Relaxed point defects in Zr2Re7N14 (Amm2)

Each is one defect in a periodic cell, named by the atoms that it adds and removes. Nearby atoms may have rearranged, and its site needn't be the most stable one. Unless it was free, the lattice is the bulk crystal's, which may come from another functional.

One N vacancy (N55Re28Zr8), relaxed in r2SCAN:
91
Lattice="-11.0793 0 0 5.5396 0 9.7687 -22.1585 9.8695 -12.2109" pbc="T T T"
N -23.701 9.868 -10.585
Re -24.939 9.867 -8.979
Re -30.418 9.853 -8.92
N -20.659 8.464 -8.152
N -26.187 8.434 -8.149
N -23.701 8.436 -8.147
N -18.124 8.417 -8.116
Zr -22.152 7.112 -7.335
Zr -16.64 7.088 -7.328
Re -19.403 5.614 -6.517
Re -13.867 5.614 -6.515
Re -24.945 8.492 -6.512
Re -19.401 8.488 -6.499
N -23.7 7.042 -5.745
N -20.657 7.036 -5.739
N -18.156 7.035 -5.734
N -15.114 7.042 -5.746
N -23.717 9.867 -5.706
Re -19.402 4.251 -4.075
Re -13.867 4.255 -4.072
Re -19.408 7.053 -4.095
Re -13.871 7.067 -4.094
N -15.119 2.833 -3.3
N -12.616 2.838 -3.293
N -9.57 2.826 -3.308
N -7.074 2.826 -3.31
N -20.653 8.439 -3.256
N -18.165 8.442 -3.259
N -23.699 8.451 -3.271
N -15.127 8.464 -3.264
N -20.655 5.681 -3.239
N -18.156 5.681 -3.244
N -15.119 5.688 -3.238
N -12.622 5.686 -3.241
Zr -16.607 7.115 -2.451
Zr -22.208 7.115 -2.435
Re -13.871 2.822 -1.655
Re -8.324 2.813 -1.66
Re -19.401 5.621 -1.63
Re -13.87 5.637 -1.617
Re -24.962 8.526 -1.639
Re -19.404 8.491 -1.623
N -20.652 7.043 -0.861
N -18.155 7.045 -0.861
N -15.125 7.093 -0.859
N -12.626 1.433 -0.817
N -9.588 1.418 -0.839
N -7.067 1.424 -0.847
N -4.032 1.433 -0.814
N -15.123 4.191 -0.796
N -12.62 4.196 -0.803
N -9.571 4.191 -0.798
N -7.074 4.19 -0.803
N -12.615 7.047 -0.844
Zr -11.064 2.759 -0.016
Zr -5.582 2.761 0.008
Re -8.318 1.36 0.772
Re -2.783 1.379 0.818
Re -8.32 4.238 0.819
Re -13.866 4.252 0.81
Re -19.405 7.051 0.784
Re -13.86 7.086 0.787
N -7.127 0.005 1.635
N -4.005 -0.001 1.63
N -12.616 2.826 1.577
N -9.575 2.776 1.569
N -7.065 2.831 1.602
N -4.03 2.824 1.582
N -18.154 5.678 1.641
N -15.111 5.692 1.633
N -12.622 5.68 1.637
N -9.576 5.673 1.638
Re -8.322 2.787 3.22
Re -2.782 2.812 3.225
N -9.568 1.396 4.051
N -4.027 1.43 4.062
N -1.539 1.425 4.061
N -7.049 1.458 4.087
N -15.11 4.189 4.077
N -12.611 4.185 4.08
N -9.574 4.175 4.075
N -7.083 4.188 4.082
Zr -11.071 2.748 4.87
Zr -5.561 2.777 4.878
Re -8.319 1.385 5.71
Re -2.783 1.375 5.698
N -7.098 0.003 6.527
N -4.012 0 6.506
N 1.532 0.003 6.516
Re -2.787 0.006 8.115
Re 2.751 0.003 8.122
